Relaxed structures from a DFT study of Al(CH3O)I2 adsorbed on Al-terminated Al3Ta(110)

They can include metastable forms and reference structures, such as a clean host or a free molecule. Learned potentials proposed many of the starting structures, and made any amorphous part.

A slab (Al67CH3I2OTa18), relaxed in rev-vdW-DF2 with the first 48 atoms held:
92
Lattice="10.8783 0 0 -2.7196 12.8247 0 0 0 25" pbc="T T F"
Al 1.36 2.138 6
Al 4.079 2.138 6
Al 6.799 2.138 6
Al 9.518 2.138 6
Al -1.36 6.412 6
Al 1.36 6.412 6
Al 4.079 6.412 6
Al 6.799 6.412 6
Al -1.36 10.687 6
Al 1.36 10.687 6
Al 4.079 10.687 6
Al 6.799 10.687 6
Al 0 0 7.36
Ta 2.72 0 7.36
Al 5.439 0 7.36
Ta 8.159 0 7.36
Ta 0 4.275 7.36
Al 2.72 4.275 7.36
Ta 5.439 4.275 7.36
Al 8.159 4.275 7.36
Al 0 8.55 7.36
Ta 2.72 8.55 7.36
Al 5.439 8.55 7.36
Ta 8.159 8.55 7.36
Al 1.36 2.138 8.72
Al 4.079 2.138 8.72
Al 6.799 2.138 8.72
Al 9.518 2.138 8.72
Al -1.36 6.412 8.72
Al 1.36 6.412 8.72
Al 4.079 6.412 8.72
Al 6.799 6.412 8.72
Al -1.36 10.687 8.72
Al 1.36 10.687 8.72
Al 4.079 10.687 8.72
Al 6.799 10.687 8.72
Ta 0 0 10.079
Al 2.72 0 10.079
Ta 5.439 0 10.079
Al 8.159 0 10.079
Al 0 4.275 10.079
Ta 2.72 4.275 10.079
Al 5.439 4.275 10.079
Ta 8.159 4.275 10.079
Ta 0 8.55 10.079
Al 2.72 8.55 10.079
Ta 5.439 8.55 10.079
Al 8.159 8.55 10.079
Al 1.36 2.136 11.414
Al 4.077 2.137 11.412
Al 6.798 2.14 11.417
Al 9.516 2.137 11.419
Al 1.36 6.409 11.4
Al 4.082 6.409 11.398
Al 6.801 6.416 11.436
Al 9.517 6.413 11.395
Al -1.359 10.685 11.395
Al 1.361 10.691 11.415
Al 4.083 10.692 11.409
Al 6.798 10.688 11.419
Ta 2.719 0.003 12.79
Ta 0 4.285 12.785
Ta 5.43 4.286 12.796
Ta 8.172 8.548 12.829
Ta 2.728 8.552 12.775
Ta 5.431 12.82 12.785
Al 5.434 0.007 13.005
Al 2.711 4.26 12.989
Al 8.155 4.296 13.04
Al 0.026 8.541 12.958
Al 5.441 8.549 12.989
Al 8.153 12.822 13.027
Al -1.296 6.408 14.045
Al 1.377 6.41 14.033
Al 4.032 6.398 14.011
Al -1.322 10.696 14.009
Al 4.06 10.697 14.036
Al 1.35 2.142 14.056
Al 4.08 2.146 14.051
Al 6.802 2.139 14.055
Al 9.514 2.139 14.06
Al 1.367 10.684 14.06
Al 6.77 10.727 14.118
Al 6.724 6.369 14.154
Al 8.056 8.392 15.529
O 6.865 7.026 15.916
H 5.583 5.758 16.938
I -0.794 7.408 16.954
I 7.088 10.427 16.996
C 6.385 6.479 17.156
H 7.207 5.972 17.682
H 5.99 7.294 17.78

A slab (Al67CH3I2OTa18), relaxed in rev-vdW-DF2 with the first 48 atoms held:
92
Lattice="10.8783 0 0 -2.7196 12.8247 0 0 0 25" pbc="T T F"
Al 1.36 2.138 6
Al 4.079 2.138 6
Al 6.799 2.138 6
Al 9.518 2.138 6
Al -1.36 6.412 6
Al 1.36 6.412 6
Al 4.079 6.412 6
Al 6.799 6.412 6
Al -1.36 10.687 6
Al 1.36 10.687 6
Al 4.079 10.687 6
Al 6.799 10.687 6
Al 0 0 7.36
Ta 2.72 0 7.36
Al 5.439 0 7.36
Ta 8.159 0 7.36
Ta 0 4.275 7.36
Al 2.72 4.275 7.36
Ta 5.439 4.275 7.36
Al 8.159 4.275 7.36
Al 0 8.55 7.36
Ta 2.72 8.55 7.36
Al 5.439 8.55 7.36
Ta 8.159 8.55 7.36
Al 1.36 2.138 8.72
Al 4.079 2.138 8.72
Al 6.799 2.138 8.72
Al 9.518 2.138 8.72
Al -1.36 6.412 8.72
Al 1.36 6.412 8.72
Al 4.079 6.412 8.72
Al 6.799 6.412 8.72
Al -1.36 10.687 8.72
Al 1.36 10.687 8.72
Al 4.079 10.687 8.72
Al 6.799 10.687 8.72
Ta 0 0 10.079
Al 2.72 0 10.079
Ta 5.439 0 10.079
Al 8.159 0 10.079
Al 0 4.275 10.079
Ta 2.72 4.275 10.079
Al 5.439 4.275 10.079
Ta 8.159 4.275 10.079
Ta 0 8.55 10.079
Al 2.72 8.55 10.079
Ta 5.439 8.55 10.079
Al 8.159 8.55 10.079
Al 1.357 2.141 11.397
Al 4.079 2.141 11.4
Al 6.8 2.136 11.395
Al 9.517 2.133 11.436
Al -1.359 6.409 11.417
Al 1.362 6.413 11.412
Al 4.079 6.414 11.414
Al 6.801 6.413 11.419
Al -1.364 10.682 11.409
Al 1.358 10.684 11.415
Al 4.079 10.689 11.395
Al 6.8 10.687 11.419
Ta 8.146 0.002 12.829
Ta 0.009 4.264 12.796
Ta 5.439 4.265 12.785
Ta 2.72 8.547 12.79
Ta 8.166 8.554 12.785
Ta -0.008 12.823 12.775
Al 5.413 0.009 12.958
Al 10.877 0.001 12.989
Al 2.728 4.29 12.989
Al 8.162 4.254 13.04
Al 0.005 8.543 13.005
Al 5.445 8.553 13.027
Al 4.062 2.14 14.033
Al 6.735 2.142 14.045
Al 1.407 2.152 14.011
Al -1.34 10.678 14.036
Al 4.042 10.679 14.009
Al 1.359 6.404 14.051
Al 4.089 6.407 14.056
Al 6.803 6.411 14.06
Al 9.515 6.411 14.055
Al 6.827 10.648 14.117
Al 1.352 10.691 14.06
Al 9.593 2.181 14.154
Al 8.261 0.158 15.529
O 9.453 1.523 15.916
H -0.164 2.815 16.931
I 6.234 1.145 16.953
I 6.507 10.947 16.997
C 9.946 2.06 17.155
H 10.388 1.248 17.75
H 9.12 2.524 17.714

A slab (Al67CH3I2OTa18), relaxed in rev-vdW-DF2 with the first 48 atoms held:
92
Lattice="10.8783 0 0 -2.7196 12.8247 0 0 0 25" pbc="T T F"
Al 1.36 2.138 6
Al 4.079 2.138 6
Al 6.799 2.138 6
Al 9.518 2.138 6
Al -1.36 6.412 6
Al 1.36 6.412 6
Al 4.079 6.412 6
Al 6.799 6.412 6
Al -1.36 10.687 6
Al 1.36 10.687 6
Al 4.079 10.687 6
Al 6.799 10.687 6
Al 0 0 7.36
Ta 2.72 0 7.36
Al 5.439 0 7.36
Ta 8.159 0 7.36
Ta 0 4.275 7.36
Al 2.72 4.275 7.36
Ta 5.439 4.275 7.36
Al 8.159 4.275 7.36
Al 0 8.55 7.36
Ta 2.72 8.55 7.36
Al 5.439 8.55 7.36
Ta 8.159 8.55 7.36
Al 1.36 2.138 8.72
Al 4.079 2.138 8.72
Al 6.799 2.138 8.72
Al 9.518 2.138 8.72
Al -1.36 6.412 8.72
Al 1.36 6.412 8.72
Al 4.079 6.412 8.72
Al 6.799 6.412 8.72
Al -1.36 10.687 8.72
Al 1.36 10.687 8.72
Al 4.079 10.687 8.72
Al 6.799 10.687 8.72
Ta 0 0 10.079
Al 2.72 0 10.079
Ta 5.439 0 10.079
Al 8.159 0 10.079
Al 0 4.275 10.079
Ta 2.72 4.275 10.079
Al 5.439 4.275 10.079
Ta 8.159 4.275 10.079
Ta 0 8.55 10.079
Al 2.72 8.55 10.079
Ta 5.439 8.55 10.079
Al 8.159 8.55 10.079
Al 1.359 2.139 11.41
Al 4.08 2.144 11.415
Al 6.799 2.138 11.421
Al 9.515 2.132 11.417
Al -1.36 6.407 11.411
Al 1.361 6.412 11.416
Al 4.083 6.423 11.408
Al 6.801 6.415 11.414
Al -1.357 10.685 11.403
Al 1.362 10.688 11.392
Al 4.079 10.687 11.448
Al 6.795 10.681 11.448
Ta 8.181 8.534 12.741
Ta 2.719 0.012 12.78
Ta 8.148 0.001 12.772
Ta 0.001 4.268 12.794
Ta 5.435 4.314 12.8
Ta 2.712 8.562 12.771
Al 2.717 4.287 13.006
Al 8.157 4.289 13.018
Al -0.001 8.54 12.988
Al 5.446 8.586 12.956
Al 2.724 12.816 13.025
Al 8.15 12.804 13.012
Al 1.359 2.138 14.046
Al -1.352 6.429 14.049
Al -1.349 10.672 14.036
Al 1.326 10.669 14
Al 6.796 2.142 14.061
Al 9.5 2.126 14.055
Al 4.089 2.155 14.054
Al 1.356 6.432 14.056
Al 4.069 6.444 14.08
Al 6.814 6.463 14.101
Al 4.05 10.7 14.239
Al 6.84 10.671 14.158
O 4.145 10.527 16.135
Al 5.868 9.998 16.446
I 5.617 7.308 16.81
H 2.344 11.302 16.839
H 2.488 9.507 16.905
C 3.024 10.459 17.041
H 3.397 10.538 18.071
I 6.67 10.928 18.663

A slab (Al67CH3I2OTa18), relaxed in rev-vdW-DF2 with the first 48 atoms held:
92
Lattice="10.8783 0 0 -2.7196 12.8247 0 0 0 25" pbc="T T F"
Al 1.36 2.138 6
Al 4.079 2.138 6
Al 6.799 2.138 6
Al 9.518 2.138 6
Al -1.36 6.412 6
Al 1.36 6.412 6
Al 4.079 6.412 6
Al 6.799 6.412 6
Al -1.36 10.687 6
Al 1.36 10.687 6
Al 4.079 10.687 6
Al 6.799 10.687 6
Al 0 0 7.36
Ta 2.72 0 7.36
Al 5.439 0 7.36
Ta 8.159 0 7.36
Ta 0 4.275 7.36
Al 2.72 4.275 7.36
Ta 5.439 4.275 7.36
Al 8.159 4.275 7.36
Al 0 8.55 7.36
Ta 2.72 8.55 7.36
Al 5.439 8.55 7.36
Ta 8.159 8.55 7.36
Al 1.36 2.138 8.72
Al 4.079 2.138 8.72
Al 6.799 2.138 8.72
Al 9.518 2.138 8.72
Al -1.36 6.412 8.72
Al 1.36 6.412 8.72
Al 4.079 6.412 8.72
Al 6.799 6.412 8.72
Al -1.36 10.687 8.72
Al 1.36 10.687 8.72
Al 4.079 10.687 8.72
Al 6.799 10.687 8.72
Ta 0 0 10.079
Al 2.72 0 10.079
Ta 5.439 0 10.079
Al 8.159 0 10.079
Al 0 4.275 10.079
Ta 2.72 4.275 10.079
Al 5.439 4.275 10.079
Ta 8.159 4.275 10.079
Ta 0 8.55 10.079
Al 2.72 8.55 10.079
Ta 5.439 8.55 10.079
Al 8.159 8.55 10.079
Al 1.362 2.139 11.414
Al 4.078 2.142 11.422
Al 6.801 2.134 11.416
Al 9.52 2.135 11.412
Al 1.362 6.413 11.396
Al 4.078 6.417 11.435
Al 6.795 6.409 11.399
Al 9.517 6.408 11.398
Al -1.36 10.69 11.417
Al 1.359 10.685 11.395
Al 4.08 10.688 11.42
Al 6.796 10.693 11.408
Ta 2.722 0.003 12.792
Ta 0 4.283 12.783
Ta 5.447 4.288 12.797
Ta 2.706 8.548 12.829
Ta 8.151 8.551 12.775
Ta 5.447 12.82 12.782
Al 0.007 0.007 13.006
Al 2.725 4.299 13.037
Al 8.166 4.257 12.992
Al -0.026 8.54 12.958
Al 5.438 8.55 12.989
Al 2.724 12.822 13.027
Al 9.52 2.135 14.05
Al 1.295 6.406 14.046
Al 6.848 6.399 14.012
Al 9.502 6.408 14.032
Al 1.323 10.695 14.009
Al 6.817 10.698 14.036
Al 1.361 2.148 14.053
Al 4.085 2.145 14.061
Al 6.802 2.138 14.057
Al -1.369 10.683 14.061
Al 4.111 10.729 14.118
Al 4.153 6.371 14.153
Al 2.821 8.393 15.528
O 4.012 7.027 15.916
H 5.278 5.738 16.931
I 0.793 7.412 16.954
I 3.791 10.427 16.996
C 4.509 6.492 17.155
H 3.684 6.027 17.715
H 4.949 7.306 17.749
